Relaxed structures: amorphous SiO2/HfO2 with an oxide layer of 75% B and 25% Na

Each slab has the added oxide between SiO2 below and HfO2 above. Learned potentials melted, quenched and relaxed it. DFT then relaxed only its middle, for up to 12 steps.

A slab (B6Hf24Na2O106Si24), relaxed in r2SCAN:
162
Lattice="10.5 0 0 0 10.5 0 0 0 29" pbc="T T F"
O 8.34 2.939 5.435
O 9.342 5.638 5.674
O 2.795 9.296 5.865
O 4.373 0.968 6.023
O 0.444 3.66 6.033
O 0.24 7.899 5.998
Si 9.357 4.074 6.121
O 2.63 5.498 6.139
O 7.881 7.636 6.395
O 5.598 9.187 6.445
Si 9.432 7.019 6.542
O 2.979 3.093 6.64
O 5.832 3.13 6.563
Si 4.148 9.952 6.57
O 5.072 6.774 6.732
Si 1.552 8.604 6.738
Si 7.42 2.819 6.843
Si 1.805 4.212 6.765
Si 4.413 2.364 6.871
Si 6.339 7.835 7.009
Si 3.541 6.37 7.188
O 8.438 3.956 7.519
O 2.469 7.542 7.602
O 0.802 9.751 7.601
O 7.462 1.465 7.776
O 9.897 6.681 8.082
O 1.189 4.68 8.222
O 3.784 10.035 8.163
O 4.423 2.023 8.46
O 3.766 5.393 8.462
O 6.7 7.83 8.587
Si 0.62 0.262 8.841
O 9.77 1.144 8.827
O 1.883 1.278 8.841
Si 3.447 0.871 9.024
Si 0.252 5.694 9.082
Si 8.202 1.289 9.231
O 7.696 10.399 9.822
O 9.836 4.644 9.925
Si 6.674 6.973 9.947
O 7.385 5.511 9.959
O 7.98 2.698 10.059
Si 4.072 5.555 10.073
O 0.713 6.823 10.124
O 5.108 6.769 10.165
O 0.464 9.994 10.263
O 3.946 0.291 10.486
Si 8.366 4.264 10.455
O 4.608 4.287 10.95
O 2.848 5.996 11
O 7.219 8.048 11.043
Si 7.417 9.646 11.213
Si 1.692 7.02 11.389
O 2.183 8.58 11.438
Si 1.215 9.854 11.672
O 6.195 0.019 11.842
Si 4.606 10.192 11.85
O 1.89 0.762 12.037
O 8.356 4.335 12.076
O 8.638 9.852 12.189
O 4.63 8.662 12.381
Si 4.816 4.547 12.581
O 5.113 6.115 12.816
O 1.067 6.71 12.82
O 6.207 3.755 12.914
O 4.013 0.627 13.053
B 2.715 1.114 13.075
B 7.438 4.412 13.092
O 0.412 9.525 13.055
O 3.585 4.054 13.489
Si 5.066 7.567 13.527
Si 9.377 9.73 13.603
Na 6.047 1.635 13.72
O 2.293 1.912 14.049
O 7.677 5.09 14.219
O 6.449 7.839 14.302
O 9.23 8.286 14.325
O 8.891 0.506 14.428
Hf 0.82 7.482 14.627
O 3.794 7.604 14.585
Si 3.155 3.106 14.791
Hf 8.064 6.808 15.116
O 4.546 2.535 15.367
O 10.119 6.136 15.449
B 3.555 6.521 15.483
B 8.337 0.995 15.632
O 7.239 1.788 15.576
O 1.039 9.182 15.598
O 2.192 6.388 15.719
O 2.043 3.73 15.785
O 4.587 5.777 15.916
Na 4.444 9.032 16.593
Hf 0.752 4.906 16.73
O 8.905 0.609 16.78
B 1.308 9.714 16.799
Hf 5.817 2.37 16.975
O 7.981 7.071 16.994
O 2.542 10.096 17.167
O 9.762 3.817 17.349
O 5.152 0.53 17.474
O 6.811 4.097 17.713
O 4.314 3.602 17.769
O 0.303 9.753 17.816
Hf 5.113 5.548 17.934
O 3.772 7.193 17.87
O 0.605 7.304 18.21
O 1.728 4.961 18.495
Hf 8.998 0.214 18.674
O 7.191 1.69 18.683
Hf 8.481 3.602 18.835
B 0.462 8.605 18.787
O 7.386 9.38 18.826
O 1.807 1.84 18.906
Hf 8.144 7.216 18.992
Hf 2.764 0.121 19.126
O 6.378 6.532 19.053
Hf 5.913 0.156 19.249
Hf 2.934 3.404 19.166
Hf 2.426 6.885 19.17
O 9.07 5.439 19.531
O 9.531 1.927 19.583
O 9.698 8.802 19.564
O 1.678 8.872 19.557
O 4.392 9.337 19.599
O 4.289 1.7 19.688
O 3.966 5.347 19.662
O 8.187 3.664 21.25
O 8.187 7.163 21.25
O 2.935 0.165 21.261
O 8.186 0.165 21.251
O 2.935 3.664 21.26
O 2.936 7.163 21.261
O 0.214 7.161 21.448
O 0.212 0.159 21.452
O 5.461 0.159 21.455
O 0.213 3.661 21.45
O 5.461 3.659 21.455
O 5.461 7.158 21.454
Hf 4.348 1.91 21.747
Hf 9.6 1.91 21.735
Hf 4.348 5.409 21.747
Hf 9.6 5.41 21.735
Hf 4.349 8.909 21.746
Hf 9.601 8.909 21.735
Hf 1.683 0.158 22.843
Hf 6.937 0.158 22.837
Hf 1.683 3.659 22.843
Hf 6.937 3.658 22.837
Hf 1.682 7.159 22.842
Hf 6.937 7.158 22.836
O 2.977 1.913 23.22
O 8.23 1.912 23.207
O 2.977 5.41 23.218
O 8.23 5.411 23.206
O 2.978 8.912 23.217
O 8.229 8.911 23.205
O 0.536 1.909 23.263
O 5.79 1.909 23.268
O 0.536 5.411 23.265
O 5.79 5.409 23.268
O 0.535 8.908 23.265
O 5.79 8.908 23.268

A slab (B6Hf24Na2O106Si24), relaxed in r2SCAN:
162
Lattice="10.5 0 0 0 10.5 0 0 0 28" pbc="T T F"
O 6.88 1.986 5.013
O 9.453 3.037 5.003
O 0.9 5.006 5.107
O 8.8 5.603 5.228
O 7.811 8.13 5.249
O 8.746 0.333 5.386
O 3.539 5.602 5.405
O 6.226 5.941 5.507
Si 8.409 1.913 5.589
Si 9.922 4.499 5.623
O 1.839 7.519 5.617
O 4.389 0.881 5.666
O 4.967 3.49 5.712
Si 7.684 6.596 5.85
Si 5.539 1.998 5.936
Si 2.026 5.938 5.87
O 10.185 8.838 5.936
O 2.057 10.131 5.918
Si 4.941 5.082 6.023
Si 8.664 9.329 5.997
Si 1.22 8.806 6.36
Si 3.386 0.126 6.707
O 8.416 2.32 7.16
O 10.035 4.465 7.252
O 3.985 9.291 7.393
O 5.978 1.661 7.482
O 1.813 5.718 7.471
O 7.998 6.759 7.464
O 8.048 9.364 7.517
O 4.933 5.23 7.627
O 3.024 1.074 7.951
O 1.68 3.224 8.049
O 1.264 8.725 7.982
Si 0.859 4.606 8.166
O 5.887 7.891 8.176
Si 7.259 2.281 8.276
Si 7.469 8.053 8.316
Si 4.512 8.521 8.694
Si 2.805 2.384 8.828
O 6.759 3.708 8.845
Si 5.279 4.368 8.944
O 4.16 3.211 9.092
O 3.579 7.314 9.254
O 10.072 10.25 9.33
Si 0.611 8.987 9.449
O 7.875 1.386 9.464
O 0.6 4.886 9.726
O 10.278 7.664 9.943
O 7.679 8.359 9.891
O 4.837 9.493 9.955
Si 9.17 0.772 10.204
O 5.206 5.402 10.178
O 2.226 1.943 10.25
Si 4.001 6.41 10.55
O 1.731 9.402 10.555
O 10.101 1.936 10.812
O 8.524 5.664 10.964
O 2.79 5.511 11.081
Si 1.269 5.025 11.209
Si 9.631 6.855 11.231
Si 1.114 2.097 11.401
Si 7.809 8.972 11.384
O 8.497 10.446 11.445
Si 4.834 9.046 11.52
O 4.505 7.465 11.67
O 1.202 3.606 11.989
O 0.423 6.178 11.959
O 7.075 4.068 12.106
B 8.09 4.995 12.123
O 8.815 7.961 12.136
O 6.36 9.254 12.094
Si 2.095 9.907 12.081
O 3.724 9.945 12.255
O 1.456 0.87 12.39
Na 7.02 1.128 13.102
O 1.456 8.851 13.072
B 6.183 3.872 13.18
O 5.452 2.691 13.297
O 8.754 5.264 13.27
O 5.976 4.749 14.184
B 1.265 8.244 14.289
O 0.083 7.592 14.435
O 10.29 2.371 14.687
Hf 9.69 5.919 14.838
B 9.008 2.64 15.108
Hf 4.68 3.425 15.134
O 0.817 4.667 15.13
O 7.9 1.891 15.179
O 2.201 8.3 15.276
O 3.294 1.956 15.61
B 0.156 3.485 15.554
O 3.462 4.861 15.599
O 9.17 3.879 15.803
O 8.23 6.683 15.879
Na 7.672 8.838 16.394
O 5.716 3.039 16.835
O 0.761 3.097 16.851
Hf 2.055 4.992 16.917
B 7.563 6.369 17.04
O 0.679 6.667 16.993
O 6.45 0.04 17.055
O 6.242 6.689 17.079
Hf 2.31 1.602 17.216
Hf 7.403 1.816 17.245
Hf 2.162 8.261 17.245
O 1.38 10.228 17.221
O 9.243 1.072 17.717
O 3.983 8.81 17.841
O 3.123 6.453 17.875
O 2.98 3.543 18.049
O 8.31 5.986 18.119
O 9.18 8.656 18.138
O 3.806 1.175 18.425
O 8.194 3.279 18.384
Hf 9.996 6.848 18.633
Hf 4.995 6.862 18.575
Hf 5.239 10.209 18.564
Hf 10.346 10.178 18.593
Hf 10.059 3.118 18.657
Hf 4.827 3.156 18.682
O 0.527 4.925 19
O 0.88 1.545 19.139
O 6.224 1.578 19.127
O 5.594 4.971 19.119
O 1.044 8.396 19.105
O 6.128 8.467 19.211
O 4.897 3.226 20.778
O 10.147 3.221 20.769
O 4.897 6.726 20.777
O 10.145 6.724 20.77
O 4.899 10.228 20.777
O 10.148 10.226 20.774
O 2.178 3.227 20.965
O 7.426 3.228 20.971
O 2.177 6.725 20.969
O 7.427 6.729 20.977
O 2.178 10.225 20.968
O 7.428 10.23 20.972
Hf 1.063 1.475 21.251
Hf 6.312 1.479 21.261
Hf 1.065 4.974 21.252
Hf 6.315 4.978 21.262
Hf 1.065 8.475 21.253
Hf 6.315 8.48 21.26
Hf 3.648 3.225 22.36
Hf 8.902 3.225 22.358
Hf 3.651 6.725 22.361
Hf 8.905 6.726 22.361
Hf 3.65 10.225 22.36
Hf 8.902 10.228 22.36
O 4.948 1.476 22.737
O 10.2 1.476 22.73
O 4.949 4.977 22.736
O 10.2 4.974 22.727
O 4.948 8.475 22.733
O 10.2 8.471 22.729
O 2.505 1.478 22.776
O 7.757 1.479 22.785
O 2.506 4.975 22.782
O 7.759 4.977 22.788
O 2.506 8.476 22.783
O 7.758 8.482 22.787

A slab (B6Hf24Na2O106Si24), relaxed in r2SCAN:
162
Lattice="10.5 0 0 0 10.5 0 0 0 29" pbc="T T F"
O 8.882 0.385 5.341
O 0.942 1.291 5.434
O 3.593 0.827 5.568
O 0.524 9.231 5.564
O 6.196 0.616 5.653
O 0.556 6.672 5.795
Si 10.387 0.167 5.921
O 7.774 2.646 6.134
O 2.601 3.229 6.076
Si 7.65 1.052 6.187
Si 2.325 1.642 6.177
O 9.667 4.363 6.292
O 2.803 8.039 6.3
Si 1.197 8.036 6.416
O 5.389 7.23 6.483
Si 4.857 0.524 6.552
O 7.023 5.058 6.557
Si 8.195 3.984 6.913
O 4.294 5.002 6.888
Si 0.125 5.529 6.862
Si 5.708 5.776 7.145
Si 4.173 8.086 7.161
Si 2.924 4.26 7.291
O 4.696 9.592 7.253
O 10.269 0.291 7.531
O 1.544 5.079 7.522
O 7.701 0.554 7.739
O 2.305 1.253 7.78
O 4.858 1.587 7.81
O 9.619 6.216 7.956
O 0.794 8.129 8.014
O 8.791 8.791 8.436
Si 8.999 10.402 8.441
O 8.339 3.732 8.51
Si 3.509 1.893 8.687
O 3.242 3.494 8.697
O 5.988 5.991 8.732
O 3.883 7.493 8.654
Si 9.894 7.629 8.692
Si 4.923 6.743 9.711
O 9.192 0.364 9.946
O 3.317 1.265 10.125
Si 8.856 4 10.084
O 10.037 7.712 10.302
Na 1.369 9.889 10.269
O 5.758 7.915 10.401
O 9.792 5.272 10.463
O 9.746 2.823 10.711
O 4.248 5.683 10.743
O 7.459 4.064 10.902
O 7.053 1.684 10.953
B 6.627 2.988 11.054
Si 8.176 0.548 11.225
O 5.316 3.231 11.27
Si 10.193 6.523 11.428
Si 2.719 1.871 11.533
O 7.516 9.603 11.452
O 1.151 1.44 11.553
O 2.87 3.48 11.635
Si 6.122 8.807 11.68
Si 4.252 4.377 11.759
O 1.206 6.808 11.942
O 2.788 9.078 11.926
O 5.052 9.918 12.01
Si 10.278 2.148 12.11
O 9.168 0.978 12.42
O 3.46 0.982 12.611
B 3.766 10.043 12.574
O 9.176 6.475 12.684
O 6.31 7.733 12.877
Si 2.028 7.926 12.852
O 4.504 4.741 13.291
O 0 3.023 13.416
O 3.08 7.085 13.758
O 1.071 8.717 13.849
O 3.729 9.754 14.026
Si 8.666 6.301 14.214
B 6.608 8.029 14.171
O 7.739 4.947 14.399
Na 4.445 1.794 14.593
O 7.776 7.58 14.696
O 1.977 1.272 14.914
Hf 3.571 5.603 14.886
O 2.204 4.266 14.978
O 5.783 8.783 14.952
B 4.471 9.128 14.979
O 9.936 6.299 15.229
Hf 0.868 2.788 15.294
Hf 1.772 9.865 15.361
Si 6.67 4.705 15.621
O 5.573 5.956 15.602
O 10.328 10.06 15.687
O 5.77 3.378 15.835
O 3.707 9 16.103
B 9.511 0.429 16.282
O 9.608 1.8 16.276
B 10.139 7.009 16.407
O 5.168 0.936 16.768
O 0.895 7.364 16.767
O 7.433 5.048 17.008
O 3.467 6.401 16.975
O 1.365 3.106 17.214
O 8.553 10.441 17.182
O 9.057 7.168 17.268
O 2.086 10.378 17.358
Hf 5.436 6.496 17.637
Hf 5.119 2.747 17.828
Hf 4.27 10.071 17.818
O 5.711 8.54 17.912
O 5.088 4.692 18.321
Hf 1.97 6.657 18.339
O 9.306 3.465 18.539
Hf 8.709 5.364 18.529
Hf 8.149 8.699 18.47
Hf 8.594 1.55 18.56
O 3.678 1.511 18.718
O 0.198 5.547 18.758
O 6.787 2.604 18.873
O 2.757 8.49 18.917
O 10.079 8.959 18.949
Hf 0.88 3.49 18.975
O 2.555 4.824 19.014
O 7.193 6.762 19.002
Hf 1.091 10.13 19.012
O 0.111 1.37 19.129
O 7.285 10.403 19.168
O 4.703 6.707 20.008
O 4.692 10.12 20.078
O 4.667 3.189 20.336
O 8.133 4.934 20.549
O 8.077 8.44 20.625
O 8.23 1.606 20.651
O 2.135 3.019 20.704
Hf 3.707 4.943 20.665
O 2.272 6.741 20.742
O 2.229 10.25 20.734
Hf 3.776 1.441 20.77
Hf 3.724 8.384 20.772
Hf 6.632 3.191 21.009
Hf 6.632 6.695 21.009
Hf 6.632 10.192 21.012
O 5.742 1.442 21.634
O 5.744 4.942 21.627
O 5.742 8.442 21.636
O 10.217 3.182 21.666
O 10.216 6.688 21.668
O 10.216 10.186 21.677
Hf 9.154 1.44 22.382
Hf 9.156 4.941 22.369
Hf 9.154 8.441 22.378
O 2.794 1.438 22.555
Hf 1.468 3.187 22.602
O 2.796 4.942 22.554
Hf 1.469 6.689 22.604
O 2.799 8.441 22.565
Hf 1.469 10.186 22.607
O 7.94 3.19 22.728
O 7.938 6.684 22.724
O 7.938 10.186 22.735
O 0.429 4.935 23.442
O 0.428 8.435 23.449
O 0.429 1.44 23.451

A slab (B6Hf24Na2O106Si24), relaxed in r2SCAN:
162
Lattice="10.5 0 0 0 10.5 0 0 0 29" pbc="T T F"
O 8.595 2.858 5.396
O 0.786 3.398 5.572
O 10.207 0.818 5.661
O 5.875 2.416 5.718
O 2.65 5.409 5.735
O 3.262 2.797 5.871
O 3.583 8.041 5.944
O 1.741 9.798 5.937
Si 10.053 2.413 5.999
O 4.184 0.282 6.157
Si 7.246 3.088 6.298
Si 2.167 3.931 6.276
Si 4.482 1.883 6.402
O 9.866 8.601 6.355
O 5.073 6.066 6.509
Si 3.532 6.531 6.549
O 7.477 7.368 6.546
Si 3.209 9.513 6.532
Si 0.245 10.005 6.471
O 7.181 4.684 6.58
Si 6.567 6.095 7.083
Si 8.673 8.107 7.379
O 10.048 2.59 7.609
O 7.49 2.323 7.707
O 2.063 4.099 7.91
O 4.572 2.184 7.991
O 2.935 6.519 8.069
O 3.147 9.309 8.134
O 0.291 10.341 8.061
O 8.343 9.506 8.173
Si 8.811 2.454 8.629
O 8.938 7.068 8.648
O 6.499 6.269 8.704
Si 2.335 5.307 8.981
Si 9.527 10.202 9.071
O 9.007 1.151 9.549
Si 4.75 1.652 9.498
O 8.758 3.756 9.536
O 4.97 7.928 9.522
Si 3.866 9.128 9.528
Si 7.665 6.826 9.727
O 4.556 0.059 9.786
O 6.252 1.969 10.009
O 1.065 5.438 9.968
O 3.573 5.46 10.09
O 10.091 9.454 10.382
O 3.736 2.415 10.522
Si 4.042 6.97 10.51
O 2.909 8.226 10.553
O 7.443 8.198 10.583
O 7.736 5.655 10.871
Si 8.482 4.218 11.046
Si 6.731 1.723 11.54
Si 0.535 5.662 11.505
O 0.02 7.176 11.587
O 7.327 0.233 11.69
O 9.875 4.55 11.765
Si 10.332 8.761 11.842
O 7.677 3.04 11.856
O 4.77 6.751 11.921
Si 7.451 9.116 11.952
O 3.059 0.48 12.08
Si 3.795 1.903 12.08
O 5.396 1.862 12.475
O 8.913 8.93 12.639
O 1.562 5.34 12.728
O 1.051 9.398 12.685
O 6.23 8.682 12.909
O 3.15 3.016 13.049
Na 5.36 4.716 13.021
Si 4.903 7.78 13.224
Si 2.522 9.913 13.21
O 3.563 8.666 13.268
B 1.079 4.972 13.98
B 2.827 3.19 14.381
O 5.052 6.742 14.405
O 0.038 5.618 14.535
O 2.541 0.22 14.574
O 1.711 3.969 14.695
O 6.206 4.383 15.061
O 8.595 4.418 15.094
O 3.54 2.761 15.43
B 9.468 5.405 15.401
B 7.387 3.859 15.522
O 5.17 9.825 15.81
Hf 3.679 0.682 16.23
Hf 5.245 5.793 16.215
O 7.395 2.806 16.381
O 9.366 6.296 16.436
O 3.082 5.629 16.585
Na 7.796 0.394 16.831
O 7.031 6.406 16.79
B 5.46 8.897 16.751
O 4.683 7.726 16.94
O 2.038 1.594 17.191
Hf 2.225 3.656 17.222
B 8.276 6.597 17.232
O 2.857 9.544 17.167
Hf 2.726 7.403 17.591
O 6.505 9.042 17.611
O 4.938 1.498 17.701
O 0.477 4.291 17.716
O 5.316 4.584 17.892
O 10.001 0.505 17.967
O 0.933 8.265 18.168
Hf 6.709 3.058 18.275
Hf 1.422 10.436 18.325
O 8.497 7.196 18.466
O 8.165 4.237 18.874
O 7.472 1.383 18.996
O 2.928 3.763 19.003
O 3.259 6.6 19.22
Hf 6.718 8.237 19.44
Hf 9.999 4.412 19.453
O 2.837 0.5 19.558
Hf 4.659 1.007 19.647
Hf 10.025 8.059 19.61
Hf 9.205 0.83 19.725
Hf 4.36 4.968 19.669
O 8.363 9.34 19.841
O 10.451 2.604 20.07
O 5.469 2.942 20.062
O 0.192 6.247 20.122
O 5.89 6.446 20.087
O 5.619 9.789 20.11
O 0.382 9.886 20.145
O 4.389 1.068 21.789
O 9.64 1.074 21.783
O 4.385 4.571 21.787
O 9.634 4.573 21.784
O 4.388 8.072 21.79
O 9.637 8.065 21.787
O 1.665 1.067 21.985
O 6.917 1.068 21.976
O 1.663 4.568 21.989
O 6.913 4.568 21.977
O 1.665 8.062 21.988
O 6.914 8.069 21.978
Hf 0.55 2.817 22.271
Hf 5.799 2.817 22.268
Hf 0.548 6.315 22.277
Hf 5.798 6.318 22.267
Hf 0.552 9.815 22.27
Hf 5.798 9.818 22.271
Hf 3.136 1.065 23.374
Hf 8.386 1.068 23.366
Hf 3.137 4.566 23.375
Hf 8.383 4.567 23.368
Hf 3.136 8.064 23.377
Hf 8.384 8.066 23.369
O 4.429 2.817 23.741
O 9.677 2.82 23.739
O 4.432 6.318 23.743
O 9.678 6.317 23.748
O 4.43 9.82 23.746
O 9.678 9.82 23.737
O 1.988 2.816 23.801
O 7.236 2.818 23.794
O 1.989 6.315 23.807
O 7.237 6.318 23.792
O 1.987 9.814 23.8
O 7.237 9.818 23.795

A slab (B6Hf24Na2O106Si24), relaxed in r2SCAN:
162
Lattice="10.5 0 0 0 10.5 0 0 0 29" pbc="T T F"
O 2.804 2.815 5.511
O 8.186 3.61 5.492
O 4.209 0.537 5.722
O 5.684 2.677 5.658
O 9.304 6.249 5.748
O 0.268 4.088 5.832
O 7.726 0.898 5.876
O 0.856 7.983 5.933
Si 4.201 2.12 6.084
Si 7.235 2.443 6.166
Si 9.264 4.665 6.165
O 3.549 8.567 6.241
O 8.827 8.846 6.175
O 6.186 9.282 6.154
Si 1.425 3.113 6.402
Si 9.853 7.605 6.485
Si 4.667 9.713 6.542
Si 7.643 9.903 6.567
O 0.707 1.694 6.796
Si 2.077 8.446 6.917
O 1.689 9.894 7.521
O 4.124 2.274 7.689
O 8.797 4.752 7.72
O 7.365 2.613 7.789
O 1.978 3.761 7.788
Si 0.971 0.713 8.079
O 2.145 7.383 8.15
O 10.065 7.369 8.111
O 4.688 10.034 8.131
O 7.71 10.076 8.178
Si 2.926 2.761 8.656
Si 7.881 3.848 8.706
O 10.11 0.345 8.842
O 1.993 1.491 9.086
Si 0.854 7.152 9.114
O 6.599 4.57 9.337
Si 8.64 10.459 9.432
Si 4.669 10.082 9.72
O 8.919 3.442 9.866
O 3.532 3.611 9.855
O 0.95 5.708 9.86
O 4.662 1.091 10.317
O 7.9 1.081 10.347
O 0.786 8.197 10.369
O 3.392 9.328 10.403
O 5.954 9.35 10.421
O 6.145 6.787 10.51
O 8.792 9.211 10.456
Si 6.479 5.254 10.797
Si 3.792 3.95 11.398
Si 8.981 3.867 11.427
Si 1.093 5.29 11.434
Si 6.002 8.079 11.437
O 5.241 4.619 11.605
O 7.898 5.085 11.583
O 0.016 4.158 11.782
Si 4.659 1.322 11.946
O 2.587 4.887 11.872
Si 7.709 1.348 11.954
Si 0.765 8.068 11.995
Si 3.488 9.156 12.037
Si 8.568 9.135 12.06
O 3.76 2.611 12.294
O 4.632 8.028 12.305
O 6.178 1.575 12.375
O 8.541 2.65 12.36
O 0.762 6.522 12.398
O 7.314 8.165 12.377
O 2.054 8.789 12.627
O 4 0.048 12.669
O 8.283 0.065 12.732
O 9.933 8.615 12.717
O 8.709 1.803 15.11
O 9.027 4.157 15.261
Na 9.098 7.797 15.321
O 7.024 9.235 15.338
B 9.524 2.834 15.405
Na 2.883 3.648 15.775
O 4.837 8.186 15.751
B 6.239 8.199 15.777
O 4.003 10.399 15.796
O 10.083 9.85 15.948
O 4.721 2.242 16.026
O 0.28 2.759 15.96
Hf 8.222 0.17 16.145
O 10.247 6.085 16.105
B 9.574 4.928 16.223
O 6.782 7.047 16.3
B 3.924 9.091 16.257
B 4.313 1.037 16.482
O 3.001 8.641 17.165
O 6.951 1.162 17.523
O 9.544 4.482 17.612
O 4.419 4.619 17.621
O 1.598 1.047 17.748
O 1.691 4.46 17.722
O 9.524 1.18 17.841
O 6.904 4.43 17.764
O 8.366 9.414 17.786
Hf 0.258 9.979 17.795
O 4.303 1.001 17.879
Hf 5.853 6.175 17.915
Hf 0.495 2.742 18.033
Hf 5.692 2.773 17.953
Hf 0.468 6.101 18.087
O 10.434 7.994 18.122
O 5.398 8.265 18.426
Hf 3.173 4.563 19.232
O 2.127 6.492 19.16
O 7.397 6.457 19.173
Hf 3.266 8.154 19.169
Hf 8.114 0.866 19.273
Hf 2.942 1.011 19.33
Hf 8.28 4.431 19.324
Hf 8.65 8.12 19.274
B 5.732 9.275 19.265
O 1.988 9.681 19.416
O 7.195 2.687 19.538
O 1.996 2.797 19.522
O 4.53 2.893 19.669
O 9.783 2.996 19.719
O 9.791 6.131 19.731
O 4.564 6.227 19.684
O 6.948 9.628 19.745
O 4.578 9.866 19.805
O 9.702 9.913 19.807
O 3.34 1.079 21.411
O 8.591 1.073 21.411
O 3.336 4.568 21.407
O 8.587 4.576 21.41
O 3.341 8.074 21.406
O 8.589 8.072 21.412
O 0.617 1.073 21.609
O 5.869 1.073 21.602
O 0.615 4.574 21.607
O 5.865 4.571 21.604
O 0.617 8.072 21.601
O 5.867 8.074 21.608
Hf 4.75 2.822 21.895
Hf 10.003 2.822 21.895
Hf 4.754 6.322 21.89
Hf 10.001 6.323 21.895
Hf 4.755 9.824 21.892
Hf 10.003 9.822 21.895
Hf 2.089 1.072 22.996
Hf 7.338 1.072 22.994
Hf 2.088 4.571 22.994
Hf 7.336 4.572 22.995
Hf 2.089 8.071 22.99
Hf 7.34 8.072 22.998
O 0.94 2.823 23.422
O 3.382 2.824 23.37
O 6.189 2.822 23.421
O 8.63 2.825 23.366
O 0.942 6.325 23.42
O 3.383 6.322 23.36
O 6.191 6.322 23.419
O 8.632 6.324 23.37
O 0.942 9.82 23.421
O 3.383 9.824 23.362
O 6.192 9.826 23.422
O 8.633 9.822 23.368

A slab (B6Hf24Na2O106Si24), relaxed in r2SCAN:
162
Lattice="10.5 0 0 0 10.5 0 0 0 28" pbc="T T F"
O 7.322 1.73 5.008
O 6.641 9.567 5.088
O 9.236 10.458 5.117
O 0.609 8.67 5.233
O 7.77 4.581 5.326
O 7.495 7.1 5.274
O 1.306 0.767 5.477
O 10.034 6.24 5.54
Si 7.697 0.242 5.561
O 2.22 6.694 5.734
O 4.83 7.526 5.676
Si 6.352 8.117 5.82
Si 0.179 10.134 5.772
O 3.028 2.708 5.947
Si 7.357 3.101 5.915
Si 8.454 5.959 5.916
O 4.219 4.967 6.036
Si 0.727 7.261 6.034
Si 3.73 6.478 6.301
O 5.844 3.1 6.532
Si 1.938 1.7 6.649
Si 4.263 3.494 6.703
O 8.655 2.882 6.843
O 7.672 0.173 7.195
O 0.671 2.4 7.45
O 6.643 8.289 7.403
O 0.143 10.117 7.402
O 8.443 6.073 7.55
O 0.541 7.594 7.634
O 2.887 0.908 7.735
O 3.634 6.554 7.898
Si 9.725 2.888 8.031
Si 7.491 9.409 8.204
O 3.903 3.24 8.295
Si 0.024 8.908 8.482
O 10.012 4.357 8.666
O 8.924 8.78 8.678
Si 3.677 1.735 8.912
Si 8.777 5.359 8.942
O 4.898 0.782 9.283
O 9.058 2.057 9.252
Si 2.998 6.326 9.422
O 7.594 4.335 9.45
O 6.905 9.895 9.64
O 0.917 9.314 9.752
O 1.417 6.522 9.906
O 3.202 4.815 9.956
O 9.275 6.364 10.093
Si 8.044 2.934 10.193
O 3.87 7.356 10.321
Si 6.071 0.569 10.371
O 3.076 2.138 10.363
O 6.804 2.006 10.537
O 0.959 3.377 10.692
Si 2.561 3.605 10.801
Si 0.15 6.478 10.958
Si 1.008 9.208 11.375
O 8.862 3.372 11.516
O 0.122 7.896 11.734
O 5.671 0.16 11.886
Si 10.401 3.681 11.879
Si 3.572 7.671 11.886
O 2.512 8.919 11.938
O 0.486 0.119 11.978
O 0.132 5.284 12.079
O 2.926 3.936 12.358
O 2.881 6.349 12.54
O 4.913 8.003 12.679
B 5.554 0.794 13.125
O 0.239 2.638 13.087
B 2.892 5.104 13.097
O 8.031 8.792 13.111
Si 0.266 1.026 13.321
O 5.176 1.981 13.46
O 9.341 0.524 13.973
Hf 6.337 8.215 13.97
Si 9.037 9.402 14.209
O 5.963 10.386 14.223
O 1.532 0.76 14.319
Na 3.244 2.603 14.325
O 2.793 4.938 14.441
O 6.724 6.391 14.447
O 0.011 8.773 14.409
B 6.721 5.159 15.015
O 10.355 5.629 14.952
Na 6.694 2.437 15.125
O 7.9 4.511 15.314
O 5.555 4.537 15.382
Hf 1.503 9.605 15.453
O 2.463 7.817 15.563
O 8.211 9.091 15.609
B 5.614 10.177 15.583
Hf 1.605 5.865 15.716
O 5.144 8.897 15.727
O 5.884 0.506 16.596
Hf 9.316 5.128 16.551
O 0.861 4.226 16.853
O 0.17 9.922 16.947
O 0.074 6.975 17.031
O 2.788 10.091 16.974
O 5.263 6.712 17.089
Hf 5.09 4.547 17.335
Hf 3.716 8.119 17.255
Hf 9.132 8.473 17.333
O 3.822 3.042 17.408
O 2.683 6.225 17.591
O 8.12 6.578 17.557
O 6.748 3.545 17.651
O 9.084 3.344 17.769
B 7.818 2.808 18.047
B 3.628 2.048 18.311
O 7.538 8.987 18.418
Hf 6.316 0.136 18.573
O 7.654 1.553 18.562
O 2.299 1.762 18.589
Hf 0.565 3.223 18.591
Hf 1.331 10.349 18.614
Hf 6.422 7.083 18.656
Hf 1.136 6.898 18.75
O 2.363 8.519 18.816
O 5.075 8.676 18.913
O 4.666 1.41 18.989
O 10.419 1.409 19.114
O 10.31 8.59 19.108
O 0.047 5.144 19.168
O 5.3 5.354 19.159
O 1.034 3.373 20.769
O 6.282 3.378 20.762
O 1.036 6.878 20.768
O 6.284 6.874 20.76
O 1.035 10.375 20.773
O 6.284 10.375 20.762
O 3.753 3.375 20.954
O 9.008 3.377 20.962
O 3.757 6.876 20.962
O 9.006 6.879 20.957
O 3.756 10.378 20.955
O 9.009 10.375 20.962
Hf 4.873 1.627 21.241
Hf 4.87 5.125 21.244
Hf 10.121 5.129 21.247
Hf 4.873 8.628 21.242
Hf 10.125 1.627 21.254
Hf 10.125 8.626 21.253
Hf 7.534 3.375 22.349
Hf 7.534 6.875 22.347
Hf 7.537 10.374 22.348
Hf 2.287 3.374 22.352
Hf 2.287 6.875 22.353
Hf 2.291 10.375 22.354
O 0.992 1.627 22.73
O 6.241 1.628 22.715
O 0.989 5.13 22.72
O 6.237 5.126 22.719
O 0.995 8.625 22.728
O 6.241 8.627 22.716
O 3.436 1.626 22.771
O 8.681 1.626 22.775
O 3.431 5.122 22.773
O 8.679 5.128 22.771
O 3.437 8.629 22.771
O 8.683 8.624 22.775
